Relaxed structures: WTeS on ZrSe2

In the stack, the two sheets are strained by up to about 3% to share a cell.

The stack (S4Se6Te4W4Zr3), relaxed in r2SCAN+rVV10:
21
Lattice="6.638 0 0 -3.319 5.7487 0 0 0 23.8661" pbc="T T F"
Se -1.106 1.916 7.014
Se 2.213 3.833 7.014
Se -1.107 5.748 7.013
Zr 0 0 8.571
Zr 3.319 1.916 8.567
Zr 0 3.833 8.57
Se 4.422 0.002 10.118
Se 1.111 1.915 10.113
Se 4.424 3.831 10.12
S 0.305 2.088 13.489
S 3.629 2.085 13.478
S -1.346 4.964 13.48
S 1.973 4.957 13.484
W 0.311 0.17 14.97
W 3.631 0.17 14.969
W -1.352 3.046 14.97
W 1.97 3.043 14.97
Te 0.309 2.086 16.879
Te 3.628 2.086 16.878
Te -1.35 4.961 16.879
Te 1.969 4.96 16.879
